Relaxed structures: Cmcm InI(001) on P4mm BaTiO3(110)

3 cells of InI(001) on 4 of BaTiO3(110), with [110] along [1-11]; the film is strained by +4.0% and −4.9% in the plane and +1.5% along its normal. The learned potential PET-MAD placed the film on the substrate, for up to three pairs of terminations. DFT then relaxed up to 6 Å on each side of the interface, with the rest of the substrate held and the rest of the film rigid, and the same atoms of each slab alone.

The interface (28 Ba, 30 I, 30 In, 84 O and 28 Ti atoms), relaxed in r2SCAN+rVV10:
200
Lattice="4.0379 5.6231 0 -12.1137 5.6231 0 0 0 57.6" pbc="T T F"
O -2.065 1.396 7.237
O -10.14 7.019 7.237
O -6.102 7.019 7.237
O -2.065 7.019 7.237
Ba -8.078 5.618 8.259
Ba -4.04 5.618 8.259
Ba -0.002 5.618 8.259
Ba -8.078 11.241 8.259
O -4.111 2.929 8.42
O -0.073 2.929 8.42
O -8.149 8.552 8.42
O -4.111 8.552 8.42
Ti -1.979 2.592 8.501
Ti -10.055 8.215 8.501
Ti -6.017 8.215 8.501
Ti -1.979 8.215 8.501
O -6.12 4.353 9.744
O -2.082 4.353 9.744
O 1.956 4.353 9.744
O -6.12 9.976 9.744
O -2.053 1.456 9.908
O -10.129 7.079 9.908
O -6.091 7.079 9.908
O -2.053 7.079 9.908
Ti -10.01 5.542 11.214
Ti -5.972 5.542 11.214
Ti -1.935 5.542 11.214
Ti 2.103 5.542 11.214
O -8.167 5.612 11.212
O -4.129 5.612 11.212
O -0.091 5.612 11.212
O 3.947 5.612 11.212
Ba -4.022 2.79 11.257
Ba 0.016 2.79 11.257
Ba -8.06 8.413 11.257
Ba -4.022 8.413 11.257
O -2.063 1.406 12.64
O -6.101 4.217 12.64
O -2.063 4.217 12.64
O 1.974 4.217 12.64
O -10.139 7.029 12.64
O -6.101 7.029 12.64
O -2.063 7.029 12.64
O -6.101 9.841 12.64
Ti -5.989 2.812 14.046
O -4.123 2.812 14.046
Ti -1.951 2.812 14.046
O -0.085 2.812 14.046
Ba -12.101 5.623 14.046
Ba -8.063 5.623 14.046
Ba -4.025 5.623 14.046
Ba 0.013 5.623 14.046
Ti -10.026 8.435 14.046
O -8.161 8.435 14.046
Ti -5.989 8.435 14.046
O -4.123 8.435 14.046
O -2.063 1.406 15.451
O -6.101 4.217 15.451
O -2.063 4.217 15.451
O 1.974 4.217 15.451
O -10.139 7.029 15.451
O -6.101 7.029 15.451
O -2.063 7.029 15.451
O -6.101 9.841 15.451
Ba -4.025 2.812 16.857
Ba 0.013 2.812 16.857
Ti -10.026 5.623 16.857
O -8.161 5.623 16.857
Ti -5.989 5.623 16.857
O -4.123 5.623 16.857
Ti -1.951 5.623 16.857
O -0.085 5.623 16.857
Ti 2.087 5.623 16.857
O 3.953 5.623 16.857
Ba -8.063 8.435 16.857
Ba -4.025 8.435 16.857
O -2.063 1.406 18.263
O -6.101 4.217 18.263
O -2.063 4.217 18.263
O 1.974 4.217 18.263
O -10.139 7.029 18.263
O -6.101 7.029 18.263
O -2.063 7.029 18.263
O -6.101 9.841 18.263
Ti -5.989 2.812 19.669
O -4.123 2.812 19.669
Ti -1.951 2.812 19.669
O -0.085 2.812 19.669
Ba -12.101 5.623 19.669
Ba -8.063 5.623 19.669
Ba -4.025 5.623 19.669
Ba 0.013 5.623 19.669
Ti -10.026 8.435 19.669
O -8.161 8.435 19.669
Ti -5.989 8.435 19.669
O -4.123 8.435 19.669
O -6.105 7.078 21.029
O -2.072 1.419 21.07
O -6.097 4.237 21.107
O -2.064 4.219 21.091
O 1.968 4.247 21.12
O -10.152 7.095 21.066
O -2.067 7.054 21.054
O -6.095 9.885 21.094
Ba -8.029 8.448 22.435
Ba -4.055 2.826 22.465
Ba -0.004 2.825 22.471
Ti -9.972 5.573 22.498
Ti -5.98 5.61 22.533
Ti -1.972 5.568 22.486
O -0.107 5.636 22.498
Ti 2.079 5.62 22.455
O -8.143 5.675 22.483
O -4.119 5.651 22.483
O 3.914 5.659 22.513
Ba -4.017 8.456 22.472
O -6.055 7.157 23.748
O -2.107 1.478 23.813
O -2.064 7.1 23.848
O -2.11 4.341 23.926
O -10.139 7.083 23.889
O -6.098 10.019 23.921
O -6.118 4.41 24.002
O 1.942 4.376 24.048
Ti -9.965 8.389 25.129
Ti -2.014 2.633 25.234
O -0.188 2.887 25.203
Ti -5.981 8.28 25.246
Ti -1.991 8.318 25.218
O -8.119 8.528 25.17
Ba 0.036 0.061 25.324
O -4.115 2.899 25.25
O -4.094 8.599 25.265
Ba -4.027 5.598 25.442
Ba -0.081 5.642 25.354
Ba -8.103 5.669 25.651
O -6.054 6.985 26.378
O -2.096 1.272 26.486
O -2.144 7.183 26.566
O -10.194 7.565 26.718
I -1.724 4.332 28.018
I -6.372 9.802 27.957
I -5.794 4.43 28.344
In -3.471 7.543 28.446
In 0.731 1.697 28.505
In -2.382 1.36 28.684
In -5.823 7.018 30.892
I 1.326 3.563 30.994
In -3.226 3.367 31.222
I -8.491 5.332 31.287
I -1.715 7.102 31.281
In -8.2 11.041 31.35
I -2.129 1.254 33.559
I -4.821 5.003 33.559
In -0.831 5.032 33.558
In -10.253 6.907 33.558
I -7.513 8.751 33.559
In -3.523 8.781 33.558
I 1.092 3.512 35.948
I -8.33 5.386 35.948
I -1.6 7.261 35.948
In -2.903 3.484 35.955
In 3.827 5.358 35.955
In -5.595 7.233 35.955
I -2.129 1.254 38.34
I -4.821 5.003 38.34
In -0.831 5.032 38.339
In -10.253 6.907 38.339
I -7.513 8.751 38.34
In -3.523 8.781 38.339
In -2.903 3.484 40.736
I 1.092 3.512 40.729
I -8.33 5.386 40.729
In 3.827 5.358 40.736
In -5.595 7.233 40.736
I -1.6 7.261 40.729
I -2.129 1.254 43.121
I -4.821 5.003 43.121
In -0.831 5.032 43.12
In -10.253 6.907 43.12
I -7.513 8.751 43.121
In -3.523 8.781 43.12
In -2.903 3.484 45.517
I 1.092 3.512 45.51
I -8.33 5.386 45.51
In 3.827 5.358 45.517
In -5.595 7.233 45.517
I -1.6 7.261 45.51
I -2.209 1.194 48.008
I -4.901 4.943 48.008
I -7.593 8.692 48.008
In -0.893 4.957 48.07
In -10.315 6.831 48.07
In -3.585 8.705 48.07
In -3.267 3.273 50.326
In 3.463 5.147 50.326
In -5.959 7.021 50.326
I 0.833 3.341 50.397
I -8.588 5.215 50.397
I -1.859 7.089 50.397

The strained slab of Cmcm InI(001) alone (30 I and 30 In atoms), relaxed in r2SCAN+rVV10:
60
Lattice="4.0379 5.6231 0 -12.1137 5.6231 0 0 0 35.84" pbc="T T F"
I -1.954 1.438 7.09
I -4.646 5.187 7.09
I -7.338 8.936 7.09
In -7.232 3.401 7.205
In -0.502 5.275 7.205
In -9.924 7.15 7.205
In -2.852 3.622 9.392
In 3.878 5.496 9.392
In -5.544 7.37 9.392
I 1.161 3.626 9.476
I -8.261 5.5 9.476
I -1.531 7.374 9.476
I -2.144 1.301 11.945
I -4.836 5.05 11.945
In -0.846 5.08 11.944
In -10.268 6.954 11.944
I -7.528 8.799 11.945
In -3.538 8.828 11.944
In -2.918 3.531 14.341
I 1.077 3.559 14.334
I -8.345 5.434 14.334
In 3.812 5.405 14.341
In -5.61 7.28 14.341
I -1.615 7.308 14.334
I -2.144 1.301 16.726
I -4.836 5.05 16.726
In -0.846 5.08 16.725
In -10.268 6.954 16.725
I -7.528 8.799 16.726
In -3.538 8.828 16.725
In -2.918 3.531 19.122
I 1.077 3.559 19.115
I -8.345 5.434 19.115
In 3.812 5.405 19.122
In -5.61 7.28 19.122
I -1.615 7.308 19.115
I -2.144 1.301 21.507
I -4.836 5.05 21.507
In -0.846 5.08 21.506
In -10.268 6.954 21.506
I -7.528 8.799 21.507
In -3.538 8.828 21.506
In -2.918 3.531 23.902
I 1.077 3.559 23.896
I -8.345 5.434 23.896
In 3.812 5.405 23.902
In -5.61 7.28 23.902
I -1.615 7.308 23.896
I -2.224 1.241 26.394
I -4.916 4.99 26.394
I -7.608 8.739 26.394
In -0.908 5.004 26.456
In -10.33 6.878 26.456
In -3.6 8.753 26.456
In -3.282 3.32 28.712
In 3.448 5.194 28.712
In -5.974 7.069 28.712
I 0.819 3.388 28.783
I -8.603 5.262 28.783
I -1.873 7.137 28.783
